Relaxed structures: I4/mcm Ta2Si(112) on P42/nmc ZrO2(100)

2 cells of Ta2Si(112) on 5 of ZrO2(100), with [11-1] along [001]; the film is strained by +3.4% and +3.3% in the plane and −2.0% along its normal. The learned potential PET-MAD placed the film on the substrate, for up to three pairs of terminations. DFT then relaxed up to 6 Å on each side of the interface, with the rest of the substrate held and the rest of the film rigid, and the same atoms of each slab alone.

The interface (110 O, 24 Si, 48 Ta and 55 Zr atoms), relaxed in r2SCAN+rVV10:
237
Lattice="0 5.2012 0 -17.9792 0 0 0 0 44.8" pbc="T T F"
O -16.182 0.977 6.709
O -12.586 0.977 6.709
O -8.991 0.977 6.709
O -5.395 0.977 6.709
O -1.799 0.977 6.709
O -16.182 3.428 6.764
O -12.586 3.428 6.764
O -8.99 3.428 6.764
O -5.395 3.428 6.764
O -1.799 3.428 6.764
Zr -14.384 2.107 7.049
Zr -10.788 2.107 7.049
Zr -7.192 2.107 7.049
Zr -3.596 2.107 7.049
Zr 0 2.107 7.049
Zr -16.181 4.759 8.314
Zr -12.585 4.759 8.314
Zr -8.989 4.759 8.314
Zr -5.393 4.759 8.314
Zr -1.797 4.759 8.314
O -14.382 0.749 8.568
O -10.786 0.749 8.568
O -7.19 0.749 8.568
O -3.594 0.749 8.568
O 0.001 0.749 8.568
O -14.385 3.389 8.601
O -10.789 3.389 8.601
O -7.193 3.389 8.601
O -3.597 3.389 8.601
O -0.001 3.389 8.601
O -16.184 4.185 10.378
O -12.588 4.185 10.378
O -8.992 4.185 10.378
O -5.396 4.185 10.378
O -1.8 4.185 10.378
O -16.181 1.598 10.533
O -12.585 1.598 10.533
O -8.989 1.598 10.533
O -5.393 1.598 10.533
O -1.797 1.598 10.533
Zr -17.977 2.546 10.536
Zr -14.381 2.546 10.536
Zr -10.785 2.546 10.536
Zr -7.189 2.546 10.536
Zr -3.593 2.546 10.536
Zr -16.181 0 12.22
Zr -12.585 0 12.22
Zr -8.99 0 12.22
Zr -5.394 0 12.22
Zr -1.798 0 12.22
O -14.383 1.041 12.22
O -10.787 1.041 12.22
O -7.192 1.041 12.22
O -3.596 1.041 12.22
O 0 1.041 12.22
O -14.383 3.642 12.22
O -10.787 3.642 12.22
O -7.192 3.642 12.22
O -3.596 3.642 12.22
O 0 3.642 12.22
O -16.181 1.559 14.018
O -12.585 1.559 14.018
O -8.99 1.559 14.018
O -5.394 1.559 14.018
O -1.798 1.559 14.018
Zr -14.383 2.601 14.018
Zr -10.787 2.601 14.018
Zr -7.192 2.601 14.018
Zr -3.596 2.601 14.018
Zr 0 2.601 14.018
O -16.181 4.16 14.018
O -12.585 4.16 14.018
O -8.99 4.16 14.018
O -5.394 4.16 14.018
O -1.798 4.16 14.018
Zr -16.181 0 15.816
Zr -12.585 0 15.816
Zr -8.99 0 15.816
Zr -5.394 0 15.816
Zr -1.798 0 15.816
O -14.383 1.041 15.816
O -10.787 1.041 15.816
O -7.192 1.041 15.816
O -3.596 1.041 15.816
O 0 1.041 15.816
O -14.383 3.642 15.816
O -10.787 3.642 15.816
O -7.192 3.642 15.816
O -3.596 3.642 15.816
O 0 3.642 15.816
O -16.181 1.559 17.614
O -12.585 1.559 17.614
O -8.99 1.559 17.614
O -5.394 1.559 17.614
O -1.798 1.559 17.614
Zr -14.383 2.601 17.614
Zr -10.787 2.601 17.614
Zr -7.192 2.601 17.614
Zr -3.596 2.601 17.614
Zr 0 2.601 17.614
O -16.181 4.16 17.614
O -12.585 4.16 17.614
O -8.99 4.16 17.614
O -5.394 4.16 17.614
O -1.798 4.16 17.614
Zr -16.181 0 19.412
Zr -12.585 0 19.412
Zr -8.99 0 19.412
Zr -5.394 0 19.412
Zr -1.798 0 19.412
O -14.383 1.041 19.412
O -10.787 1.041 19.412
O -7.192 1.041 19.412
O -3.596 1.041 19.412
O 0 1.041 19.412
O -14.383 3.642 19.412
O -10.787 3.642 19.412
O -7.192 3.642 19.412
O -3.596 3.642 19.412
O 0 3.642 19.412
O -12.576 1.69 20.932
O -5.411 1.599 21.033
O -9.017 4.076 21.113
Zr -14.31 2.618 21.197
Zr -10.822 2.616 21.18
Zr -7.216 2.563 21.178
Zr -3.62 2.584 21.22
O -1.81 4.114 21.157
O -9.016 1.465 21.277
O -1.808 1.52 21.288
O -16.133 1.599 21.266
Zr -17.956 2.645 21.277
O -5.378 4.113 21.259
O -16.273 4.207 21.3
O -12.451 4.244 21.283
Zr -1.864 0.036 22.912
O -17.959 0.952 22.947
O -7.112 1.035 22.885
O -3.784 1.013 22.876
O -14.132 1.106 22.937
Zr -9.016 5.182 22.889
Zr -15.966 0.171 23.033
O -10.963 1.082 22.953
O -7.427 3.637 23.007
O -14.24 3.679 22.963
O -10.622 3.676 23.097
Zr -5.458 5.043 23.066
O -3.42 3.634 23.166
O -0.281 3.624 23.171
Zr -12.538 4.991 23.3
O -16.149 1.943 24.287
O -9.008 1.21 24.518
O -1.954 1.341 24.581
Zr -0.189 2.302 24.71
Zr -10.672 2.402 24.734
Zr -7.272 2.374 24.738
O -5.577 3.772 24.714
Zr -3.866 2.355 24.813
Zr -14.309 2.593 24.817
O -5.532 1.122 24.854
O -15.192 4.628 24.915
O -12.367 3.796 25.031
O -12.573 1.232 25.055
O -8.956 3.633 25.221
O -1.247 3.691 25.895
Ta -5.492 4.897 26.565
Ta -15.162 4.982 26.804
Si -12.702 1.168 26.914
Si -7.999 1.027 27.186
Si -17.211 1.28 27.238
Ta -9.005 3.744 27.223
Ta -11.946 3.799 27.235
Si -3.482 1.18 27.268
Ta -2.899 3.801 27.318
Ta -17.916 3.944 27.423
Ta -14.882 2.461 27.936
Ta -5.843 2.44 28.019
Ta -10.447 1.096 28.399
Ta -1.359 1.081 28.805
Si -8.146 2.349 29.318
Si -12.63 2.375 29.326
Ta -13.383 5.014 29.329
Si -3.635 2.419 29.402
Si -17.099 2.469 29.421
Ta -7.336 4.959 29.381
Ta -4.42 5.039 29.413
Ta -16.325 5.096 29.478
Ta -10.356 3.735 30.01
Ta -1.394 3.74 30.089
Ta -5.887 2.402 30.83
Ta -14.865 2.426 30.858
Ta -17.894 1.128 31.543
Ta -11.85 1.097 31.498
Ta -8.903 1.082 31.484
Ta -2.869 1.108 31.54
Si -12.596 3.704 31.485
Si -8.155 3.682 31.503
Si -3.631 3.704 31.525
Si -17.137 3.714 31.55
Ta -14.845 5.04 32.212
Ta -5.855 5.04 32.212
Ta -10.408 3.655 32.967
Ta -1.419 3.655 32.967
Ta -16.294 2.368 33.64
Ta -13.459 2.383 33.639
Ta -7.305 2.368 33.64
Ta -4.469 2.383 33.639
Si -17.11 4.978 33.647
Si -8.12 4.978 33.647
Si -12.637 4.993 33.652
Si -3.647 4.993 33.652
Ta -10.375 1.105 34.309
Ta -1.385 1.105 34.309
Ta -14.873 4.915 35.115
Ta -5.883 4.915 35.115
Si -17.112 1.097 35.771
Si -12.635 1.104 35.767
Si -8.122 1.097 35.771
Si -3.645 1.104 35.767
Ta -17.899 3.648 35.778
Ta -8.909 3.648 35.778
Ta -11.848 3.657 35.778
Ta -2.859 3.657 35.778
Ta -14.871 2.399 36.569
Ta -5.881 2.399 36.569
Ta -10.38 1.012 37.157
Ta -1.39 1.012 37.157
Ta -16.309 4.759 37.706
Ta -13.419 4.773 37.714
Ta -7.32 4.759 37.706
Ta -4.43 4.773 37.714
Si -17.099 2.216 38.062
Si -12.645 2.226 38.065
Si -8.109 2.216 38.062
Si -3.655 2.226 38.065
Ta -10.379 3.615 38.151
Ta -1.389 3.615 38.151

The strained slab of I4/mcm Ta2Si(112) alone (24 Si and 48 Ta atoms), relaxed in r2SCAN+rVV10:
72
Lattice="0 5.2012 0 -17.9792 0 0 0 0 25.6" pbc="T T F"
Ta -14.89 5.013 7.231
Ta -5.9 5.014 7.231
Si -17.147 1.196 7.285
Si -12.629 1.197 7.282
Si -8.157 1.196 7.285
Si -3.639 1.197 7.281
Ta -17.929 3.859 7.639
Ta -11.842 3.861 7.638
Ta -8.94 3.859 7.64
Ta -2.851 3.861 7.639
Ta -14.889 2.41 8.186
Ta -5.899 2.41 8.186
Ta -10.393 1.081 8.749
Ta -1.404 1.08 8.749
Si -17.139 2.362 9.595
Si -12.636 2.36 9.592
Si -8.149 2.362 9.595
Si -3.646 2.36 9.592
Ta -16.384 4.994 9.581
Ta -13.389 4.99 9.576
Ta -7.394 4.994 9.581
Ta -4.399 4.99 9.576
Ta -10.392 3.729 10.271
Ta -1.403 3.729 10.271
Ta -14.888 2.381 11.077
Ta -5.899 2.381 11.077
Ta -17.921 1.09 11.745
Ta -11.857 1.085 11.744
Ta -8.931 1.09 11.745
Ta -2.867 1.085 11.744
Si -17.147 3.682 11.739
Si -12.63 3.678 11.73
Si -8.158 3.682 11.739
Si -3.641 3.678 11.73
Ta -14.858 5.018 12.428
Ta -5.869 5.018 12.428
Ta -10.422 3.633 13.182
Ta -1.432 3.633 13.182
Ta -16.308 2.346 13.856
Ta -7.318 2.346 13.856
Ta -13.472 2.362 13.855
Ta -4.482 2.362 13.855
Si -17.123 4.956 13.863
Si -12.651 4.971 13.868
Si -8.134 4.956 13.863
Si -3.661 4.971 13.868
Ta -10.388 1.083 14.525
Ta -1.399 1.083 14.525
Ta -14.886 4.893 15.331
Ta -5.897 4.893 15.331
Si -17.125 1.075 15.987
Si -12.649 1.082 15.983
Si -8.136 1.075 15.987
Si -3.659 1.082 15.983
Ta -17.913 3.626 15.993
Ta -11.862 3.635 15.994
Ta -8.923 3.626 15.993
Ta -2.872 3.635 15.994
Ta -14.885 2.377 16.784
Ta -5.895 2.377 16.784
Ta -10.393 0.991 17.373
Ta -1.403 0.991 17.373
Ta -16.323 4.737 17.922
Ta -7.333 4.737 17.922
Ta -13.433 4.751 17.93
Ta -4.443 4.751 17.93
Si -17.112 2.195 18.277
Si -12.659 2.204 18.281
Si -8.123 2.195 18.277
Si -3.669 2.204 18.281
Ta -10.392 3.593 18.367
Ta -1.403 3.593 18.367

The interface (110 O, 24 Si, 48 Ta and 55 Zr atoms), relaxed in r2SCAN+rVV10:
237
Lattice="0 5.2012 0 -17.9792 0 0 0 0 44.8" pbc="T T F"
O -16.182 0.977 6.626
O -12.586 0.977 6.626
O -8.991 0.977 6.626
O -5.395 0.977 6.626
O -1.799 0.977 6.626
O -16.182 3.428 6.681
O -12.586 3.428 6.681
O -8.99 3.428 6.681
O -5.395 3.428 6.681
O -1.799 3.428 6.681
Zr -14.384 2.107 6.965
Zr -10.788 2.107 6.965
Zr -7.192 2.107 6.965
Zr -3.596 2.107 6.965
Zr 0 2.107 6.965
Zr -16.181 4.759 8.231
Zr -12.585 4.759 8.231
Zr -8.989 4.759 8.231
Zr -5.393 4.759 8.231
Zr -1.797 4.759 8.231
O -14.382 0.749 8.485
O -10.786 0.749 8.485
O -7.19 0.749 8.485
O -3.594 0.749 8.485
O 0.001 0.749 8.485
O -14.385 3.389 8.518
O -10.789 3.389 8.518
O -7.193 3.389 8.518
O -3.597 3.389 8.518
O -0.001 3.389 8.518
O -16.184 4.185 10.295
O -12.588 4.185 10.295
O -8.992 4.185 10.295
O -5.396 4.185 10.295
O -1.8 4.185 10.295
O -16.181 1.598 10.449
O -12.585 1.598 10.449
O -8.989 1.598 10.449
O -5.393 1.598 10.449
O -1.797 1.598 10.449
Zr -17.977 2.546 10.452
Zr -14.381 2.546 10.452
Zr -10.785 2.546 10.452
Zr -7.189 2.546 10.452
Zr -3.593 2.546 10.452
Zr -16.181 0 12.137
Zr -12.585 0 12.137
Zr -8.99 0 12.137
Zr -5.394 0 12.137
Zr -1.798 0 12.137
O -14.383 1.041 12.137
O -10.787 1.041 12.137
O -7.192 1.041 12.137
O -3.596 1.041 12.137
O 0 1.041 12.137
O -14.383 3.642 12.137
O -10.787 3.642 12.137
O -7.192 3.642 12.137
O -3.596 3.642 12.137
O 0 3.642 12.137
O -16.181 1.559 13.934
O -12.585 1.559 13.934
O -8.99 1.559 13.934
O -5.394 1.559 13.934
O -1.798 1.559 13.934
Zr -14.383 2.601 13.934
Zr -10.787 2.601 13.934
Zr -7.192 2.601 13.934
Zr -3.596 2.601 13.934
Zr 0 2.601 13.934
O -16.181 4.16 13.934
O -12.585 4.16 13.934
O -8.99 4.16 13.934
O -5.394 4.16 13.934
O -1.798 4.16 13.934
Zr -16.181 0 15.732
Zr -12.585 0 15.732
Zr -8.99 0 15.732
Zr -5.394 0 15.732
Zr -1.798 0 15.732
O -14.383 1.041 15.732
O -10.787 1.041 15.732
O -7.192 1.041 15.732
O -3.596 1.041 15.732
O 0 1.041 15.732
O -14.383 3.642 15.732
O -10.787 3.642 15.732
O -7.192 3.642 15.732
O -3.596 3.642 15.732
O 0 3.642 15.732
O -16.181 1.559 17.53
O -12.585 1.559 17.53
O -8.99 1.559 17.53
O -5.394 1.559 17.53
O -1.798 1.559 17.53
Zr -14.383 2.601 17.53
Zr -10.787 2.601 17.53
Zr -7.192 2.601 17.53
Zr -3.596 2.601 17.53
Zr 0 2.601 17.53
O -16.181 4.16 17.53
O -12.585 4.16 17.53
O -8.99 4.16 17.53
O -5.394 4.16 17.53
O -1.798 4.16 17.53
Zr -16.181 0 19.328
Zr -12.585 0 19.328
Zr -8.99 0 19.328
Zr -5.394 0 19.328
Zr -1.798 0 19.328
O -14.383 1.041 19.328
O -10.787 1.041 19.328
O -7.192 1.041 19.328
O -3.596 1.041 19.328
O 0 1.041 19.328
O -14.383 3.642 19.328
O -10.787 3.642 19.328
O -7.192 3.642 19.328
O -3.596 3.642 19.328
O 0 3.642 19.328
O -9.003 1.653 20.911
O -1.829 1.66 20.927
O -5.351 4.065 21.024
O -5.402 1.472 21.14
O -16.254 1.608 21.148
Zr -10.773 2.569 21.113
Zr -7.257 2.592 21.064
Zr -3.612 2.592 21.106
O -12.496 4.15 21.119
O -12.593 1.527 21.175
Zr -14.341 2.607 21.183
Zr -0.09 2.623 21.151
O -16.173 4.154 21.188
O -8.882 4.235 21.172
O -1.879 4.21 21.212
Zr -5.431 0.004 22.712
Zr -16.395 0.125 22.828
O -10.737 0.817 22.802
O -14.5 0.979 22.809
O -7.285 1.016 22.757
O -0.246 1.032 22.848
Zr -12.64 0.031 22.944
O -3.587 1.031 22.859
O -6.995 3.636 22.908
O -10.427 3.385 23.003
O -13.927 3.539 23.02
O -3.816 3.605 23.048
O -0.151 3.634 23.105
Zr -8.994 4.976 23.167
Zr -1.935 4.985 23.157
O -12.668 1.586 24.422
Zr -7.202 2.331 24.497
O -15.882 4.158 24.453
O -5.512 0.996 24.59
O -9.027 1.376 24.563
O -16.365 1.516 24.602
Zr -10.855 2.31 24.717
Zr -14.552 2.512 24.713
O -1.957 1.207 24.788
Zr -3.777 2.317 24.764
Zr -0.326 2.407 24.833
O -2.112 3.794 24.933
O -11.615 4.298 25
O -8.303 3.98 25.098
O -5.489 3.486 25.315
Ta -15.902 5.16 26.138
Ta -6.666 5.154 26.228
Ta -2.115 4.418 26.894
Ta -11.405 4.523 26.914
Si -13.649 0.734 27.313
Si -9.098 0.634 27.391
Si -4.442 0.551 27.426
Ta -8.524 3.283 27.355
Si -0.057 0.719 27.461
Ta -5.373 3.205 27.488
Ta -17.396 3.331 27.599
Ta -14.404 3.355 27.659
Ta -11.34 1.98 28.105
Ta -2.322 1.96 28.188
Ta -6.81 0.526 28.928
Ta -15.811 0.608 29.017
Si -13.545 1.905 29.616
Si -9.078 1.896 29.563
Si -4.563 1.881 29.604
Si -0.1 1.916 29.65
Ta -12.793 4.543 29.638
Ta -9.833 4.514 29.623
Ta -3.782 4.499 29.651
Ta -0.849 4.542 29.674
Ta -15.806 3.212 30.341
Ta -6.825 3.187 30.279
Ta -11.305 1.897 31.038
Ta -2.335 1.894 31.064
Ta -14.38 0.54 31.75
Ta -5.39 0.54 31.75
Ta -17.246 0.609 31.768
Ta -8.257 0.609 31.768
Si -13.561 3.171 31.767
Si -9.065 3.186 31.757
Si -4.571 3.171 31.767
Si -0.075 3.186 31.757
Ta -11.282 4.525 32.453
Ta -2.293 4.525 32.453
Ta -15.835 3.14 33.207
Ta -6.846 3.14 33.207
Ta -12.746 1.854 33.886
Ta -9.883 1.87 33.883
Ta -3.756 1.854 33.886
Ta -0.894 1.87 33.883
Si -13.565 4.452 33.883
Si -9.059 4.468 33.887
Si -4.575 4.452 33.883
Si -0.069 4.468 33.887
Ta -15.802 0.598 34.575
Ta -6.813 0.598 34.575
Ta -11.312 4.372 35.3
Ta -2.322 4.372 35.3
Si -13.539 0.562 35.996
Si -9.085 0.573 35.992
Si -4.549 0.562 35.996
Si -0.095 0.573 35.992
Ta -14.337 3.145 36.045
Ta -5.348 3.145 36.045
Ta -17.274 3.16 36.043
Ta -8.284 3.16 36.043
Ta -11.31 1.833 36.765
Ta -2.321 1.833 36.765
Ta -15.809 0.515 37.335
Ta -6.819 0.515 37.335
Ta -12.652 4.262 37.915
Ta -9.948 4.277 37.923
Ta -3.663 4.262 37.915
Ta -0.958 4.277 37.923
Si -13.542 1.642 38.199
Si -4.553 1.642 38.199
Si -9.073 1.655 38.198
Si -0.084 1.655 38.198

The strained slab of I4/mcm Ta2Si(112) alone (24 Si and 48 Ta atoms), relaxed in r2SCAN+rVV10:
72
Lattice="0 5.2012 0 -17.9792 0 0 0 0 25.6" pbc="T T F"
Ta -15.855 0.224 6.851
Ta -6.865 0.225 6.851
Si -13.564 0.644 7.846
Si -4.574 0.644 7.846
Si -9.157 0.654 7.84
Si -0.167 0.654 7.84
Ta -11.358 4.371 7.778
Ta -2.369 4.371 7.778
Ta -17.298 3.275 8.057
Ta -14.408 3.264 8.063
Ta -8.308 3.275 8.057
Ta -5.419 3.264 8.063
Ta -11.362 1.851 8.742
Ta -2.372 1.85 8.742
Ta -15.858 0.51 9.459
Ta -6.868 0.51 9.459
Si -13.622 1.862 10.138
Si -9.097 1.871 10.128
Si -4.633 1.862 10.138
Si -0.107 1.871 10.128
Ta -12.853 4.501 10.153
Ta -9.86 4.508 10.152
Ta -3.864 4.501 10.153
Ta -0.87 4.508 10.152
Ta -15.852 3.17 10.847
Ta -6.863 3.17 10.847
Ta -11.352 1.825 11.587
Ta -2.362 1.825 11.587
Ta -14.426 0.491 12.285
Ta -5.437 0.491 12.285
Ta -17.292 0.561 12.302
Ta -8.303 0.561 12.302
Si -13.607 3.123 12.301
Si -9.111 3.137 12.291
Si -4.618 3.123 12.301
Si -0.121 3.137 12.291
Ta -11.328 4.477 12.987
Ta -2.339 4.477 12.987
Ta -15.881 3.092 13.741
Ta -6.892 3.092 13.741
Ta -12.792 1.806 14.42
Ta -9.93 1.822 14.417
Ta -3.803 1.806 14.42
Ta -0.94 1.822 14.417
Si -13.611 4.403 14.417
Si -9.105 4.42 14.421
Si -4.622 4.403 14.417
Si -0.115 4.42 14.421
Ta -15.848 0.55 15.109
Ta -6.859 0.55 15.109
Ta -11.358 4.324 15.834
Ta -2.369 4.324 15.834
Si -13.585 0.514 16.53
Si -9.131 0.525 16.526
Si -4.595 0.514 16.53
Si -0.141 0.525 16.526
Ta -17.32 3.112 16.577
Ta -14.383 3.097 16.579
Ta -8.33 3.112 16.577
Ta -5.394 3.097 16.579
Ta -11.357 1.785 17.299
Ta -2.367 1.785 17.299
Ta -15.855 0.467 17.869
Ta -6.866 0.467 17.869
Ta -12.699 4.214 18.449
Ta -3.709 4.214 18.449
Ta -9.994 4.229 18.457
Ta -1.005 4.229 18.457
Si -13.588 1.594 18.733
Si -9.119 1.607 18.732
Si -4.599 1.594 18.733
Si -0.13 1.607 18.732

The interface (110 O, 24 Si, 48 Ta and 55 Zr atoms), relaxed in r2SCAN+rVV10:
237
Lattice="0 5.2012 0 -17.9792 0 0 0 0 46.08" pbc="T T F"
O -16.182 0.977 7.005
O -12.586 0.977 7.005
O -8.991 0.977 7.005
O -5.395 0.977 7.005
O -1.799 0.977 7.005
O -16.182 3.428 7.06
O -12.586 3.428 7.06
O -8.99 3.428 7.06
O -5.395 3.428 7.06
O -1.799 3.428 7.06
Zr -14.384 2.107 7.344
Zr -10.788 2.107 7.344
Zr -7.192 2.107 7.344
Zr -3.596 2.107 7.344
Zr 0 2.107 7.344
Zr -16.181 4.759 8.61
Zr -12.585 4.759 8.61
Zr -8.989 4.759 8.61
Zr -5.393 4.759 8.61
Zr -1.797 4.759 8.61
O -14.382 0.749 8.863
O -10.786 0.749 8.863
O -7.19 0.749 8.863
O -3.594 0.749 8.863
O 0.001 0.749 8.863
O -14.385 3.389 8.897
O -10.789 3.389 8.897
O -7.193 3.389 8.897
O -3.597 3.389 8.897
O -0.001 3.389 8.897
O -16.184 4.185 10.673
O -12.588 4.185 10.673
O -8.992 4.185 10.673
O -5.396 4.185 10.673
O -1.8 4.185 10.673
O -16.181 1.598 10.828
O -12.585 1.598 10.828
O -8.989 1.598 10.828
O -5.393 1.598 10.828
O -1.797 1.598 10.828
Zr -17.977 2.546 10.831
Zr -14.381 2.546 10.831
Zr -10.785 2.546 10.831
Zr -7.189 2.546 10.831
Zr -3.593 2.546 10.831
Zr -16.181 0 12.515
Zr -12.585 0 12.515
Zr -8.99 0 12.515
Zr -5.394 0 12.515
Zr -1.798 0 12.515
O -14.383 1.041 12.515
O -10.787 1.041 12.515
O -7.192 1.041 12.515
O -3.596 1.041 12.515
O 0 1.041 12.515
O -14.383 3.642 12.515
O -10.787 3.642 12.515
O -7.192 3.642 12.515
O -3.596 3.642 12.515
O 0 3.642 12.515
O -16.181 1.559 14.313
O -12.585 1.559 14.313
O -8.99 1.559 14.313
O -5.394 1.559 14.313
O -1.798 1.559 14.313
Zr -14.383 2.601 14.313
Zr -10.787 2.601 14.313
Zr -7.192 2.601 14.313
Zr -3.596 2.601 14.313
Zr 0 2.601 14.313
O -16.181 4.16 14.313
O -12.585 4.16 14.313
O -8.99 4.16 14.313
O -5.394 4.16 14.313
O -1.798 4.16 14.313
Zr -16.181 0 16.111
Zr -12.585 0 16.111
Zr -8.99 0 16.111
Zr -5.394 0 16.111
Zr -1.798 0 16.111
O -14.383 1.041 16.111
O -10.787 1.041 16.111
O -7.192 1.041 16.111
O -3.596 1.041 16.111
O 0 1.041 16.111
O -14.383 3.642 16.111
O -10.787 3.642 16.111
O -7.192 3.642 16.111
O -3.596 3.642 16.111
O 0 3.642 16.111
O -16.181 1.559 17.909
O -12.585 1.559 17.909
O -8.99 1.559 17.909
O -5.394 1.559 17.909
O -1.798 1.559 17.909
Zr -14.383 2.601 17.909
Zr -10.787 2.601 17.909
Zr -7.192 2.601 17.909
Zr -3.596 2.601 17.909
Zr 0 2.601 17.909
O -16.181 4.16 17.909
O -12.585 4.16 17.909
O -8.99 4.16 17.909
O -5.394 4.16 17.909
O -1.798 4.16 17.909
Zr -16.181 0 19.707
Zr -12.585 0 19.707
Zr -8.99 0 19.707
Zr -5.394 0 19.707
Zr -1.798 0 19.707
O -14.383 1.041 19.707
O -10.787 1.041 19.707
O -7.192 1.041 19.707
O -3.596 1.041 19.707
O 0 1.041 19.707
O -14.383 3.642 19.707
O -10.787 3.642 19.707
O -7.192 3.642 19.707
O -3.596 3.642 19.707
O 0 3.642 19.707
O -8.992 1.622 21.305
O -16.186 1.641 21.398
Zr -10.778 2.563 21.431
Zr -7.203 2.56 21.421
O -5.401 1.53 21.494
O -1.764 1.589 21.547
Zr -17.963 2.625 21.535
Zr -14.377 2.586 21.474
Zr -3.618 2.568 21.486
O -12.598 4.137 21.451
O -5.379 4.141 21.459
O -9.008 4.167 21.508
O -12.606 1.512 21.557
O -16.216 4.214 21.619
O -1.745 4.19 21.57
O -10.673 0.983 23.156
O -7.296 0.976 23.163
O -3.612 0.968 23.205
O -10.874 3.64 23.25
O -7.139 3.627 23.232
O -14.47 1.034 23.323
O -14.244 3.636 23.303
O -3.725 3.614 23.296
Zr -12.554 5.127 23.308
Zr -5.431 5.115 23.326
Zr -1.809 0.004 23.412
O -17.867 1.039 23.363
Zr -8.988 4.964 23.441
Zr -16.138 5.099 23.529
O -0.002 3.707 23.576
O -12.498 1.427 24.76
O -5.456 1.447 24.774
O -1.824 1.647 24.774
Zr -10.637 2.354 24.839
Zr -7.324 2.357 24.832
O -8.986 1.172 25.044
Zr -14.196 2.472 24.991
Zr -3.741 2.475 24.972
O -8.992 3.695 25.065
Zr -0.05 2.47 25.153
O -16.181 1.484 25.291
O -12.435 3.986 25.294
O -5.621 4.011 25.294
O -15.653 4.136 25.348
O -2.338 4.26 25.335
Si -16.027 1.645 27.176
Ta -12.371 4.205 27.286
Ta -5.654 4.208 27.287
Ta -2.823 4.275 27.298
Si -11.36 1.581 27.368
Si -6.709 1.583 27.376
Si -2.124 1.674 27.376
Ta -15.158 4.21 27.353
Ta -9.047 2.788 28.118
Ta -0.046 3.055 28.189
Ta -13.684 1.658 28.503
Ta -4.448 1.671 28.615
Ta -16.562 0.29 29.431
Ta -10.496 0.253 29.402
Ta -7.582 0.271 29.411
Si -11.354 2.886 29.4
Si -6.736 2.909 29.398
Ta -1.476 0.306 29.489
Si -15.79 2.876 29.483
Si -2.29 2.917 29.489
Ta -13.543 4.273 30.101
Ta -4.529 4.278 30.108
Ta -9.045 2.896 30.83
Ta -0.053 2.911 30.942
Ta -12.06 1.593 31.544
Ta -14.988 1.591 31.582
Ta -6.024 1.586 31.552
Ta -3.088 1.623 31.584
Si -15.762 4.205 31.576
Si -11.299 4.204 31.555
Si -6.782 4.192 31.552
Si -2.322 4.226 31.596
Ta -9.007 0.33 32.259
Ta -0.017 0.33 32.259
Ta -13.56 4.146 33.014
Ta -4.571 4.146 33.014
Si -15.781 0.283 33.712
Si -11.284 0.298 33.702
Si -6.791 0.283 33.712
Si -2.295 0.298 33.702
Ta -16.6 2.853 33.695
Ta -10.476 2.923 33.712
Ta -7.61 2.853 33.695
Ta -1.487 2.923 33.712
Ta -13.535 1.619 34.36
Ta -4.545 1.619 34.36
Ta -9.04 0.231 35.171
Ta -0.051 0.231 35.171
Si -11.265 1.582 35.849
Si -2.276 1.582 35.849
Ta -15.009 4.133 35.832
Ta -12.06 4.141 35.831
Ta -6.019 4.133 35.832
Ta -3.07 4.141 35.831
Si -15.8 1.573 35.853
Si -6.811 1.573 35.853
Ta -9.034 2.928 36.508
Ta -0.044 2.928 36.508
Ta -13.53 1.569 37.197
Ta -4.54 1.569 37.197
Ta -16.61 0.135 37.915
Ta -10.45 0.147 37.913
Ta -7.62 0.135 37.915
Ta -1.461 0.147 37.913
Si -15.721 2.756 38.157
Si -11.342 2.769 38.151
Si -6.731 2.756 38.157
Si -2.353 2.769 38.151
Ta -13.54 4.253 38.193
Ta -4.55 4.253 38.193
Ta -9.038 3.072 39.131
Ta -0.049 3.072 39.131

The strained slab of I4/mcm Ta2Si(112) alone (24 Si and 48 Ta atoms), relaxed in r2SCAN+rVV10:
72
Lattice="0 5.2012 0 -17.9792 0 0 0 0 25.6" pbc="T T F"
Si -15.779 1.778 6.825
Si -11.281 1.789 6.826
Si -6.789 1.778 6.825
Si -2.292 1.789 6.826
Ta -14.898 4.349 7.115
Ta -5.908 4.349 7.115
Ta -12.172 4.357 7.12
Ta -3.183 4.357 7.12
Ta -9.034 2.985 7.735
Ta -0.045 2.986 7.735
Ta -13.531 1.652 8.214
Ta -4.541 1.652 8.214
Ta -16.555 0.261 8.991
Ta -10.505 0.272 8.988
Ta -7.565 0.261 8.991
Ta -1.516 0.272 8.988
Si -15.769 2.864 9.05
Si -11.293 2.875 9.047
Si -6.78 2.864 9.05
Si -2.303 2.875 9.047
Ta -13.532 4.279 9.739
Ta -4.542 4.279 9.739
Ta -9.043 2.904 10.492
Ta -0.053 2.904 10.492
Ta -15 1.603 11.169
Ta -12.059 1.625 11.166
Ta -6.01 1.603 11.169
Ta -3.069 1.625 11.166
Si -15.774 4.205 11.169
Si -11.291 4.226 11.172
Si -6.785 4.205 11.169
Si -2.302 4.226 11.172
Ta -9.004 0.334 11.863
Ta -0.014 0.334 11.863
Ta -13.557 4.15 12.617
Ta -4.567 4.15 12.617
Si -15.778 0.287 13.315
Si -11.281 0.302 13.306
Si -6.788 0.287 13.315
Si -2.292 0.302 13.306
Ta -16.597 2.858 13.299
Ta -10.473 2.927 13.316
Ta -7.607 2.858 13.299
Ta -1.484 2.927 13.316
Ta -13.532 1.623 13.963
Ta -4.542 1.623 13.963
Ta -9.037 0.235 14.775
Ta -0.048 0.235 14.775
Ta -15.006 4.137 15.435
Ta -12.057 4.146 15.435
Ta -6.016 4.137 15.435
Ta -3.067 4.146 15.435
Si -15.797 1.577 15.457
Si -11.262 1.586 15.453
Si -6.807 1.577 15.457
Si -2.272 1.586 15.453
Ta -9.03 2.933 16.112
Ta -0.041 2.933 16.112
Ta -13.527 1.573 16.801
Ta -4.537 1.573 16.801
Ta -16.607 0.139 17.519
Ta -7.617 0.139 17.519
Ta -10.447 0.151 17.517
Ta -1.457 0.151 17.517
Si -15.718 2.76 17.76
Si -11.339 2.773 17.755
Si -6.728 2.76 17.76
Si -2.349 2.773 17.755
Ta -13.537 4.257 17.797
Ta -4.547 4.257 17.797
Ta -9.035 3.077 18.734
Ta -0.045 3.077 18.734
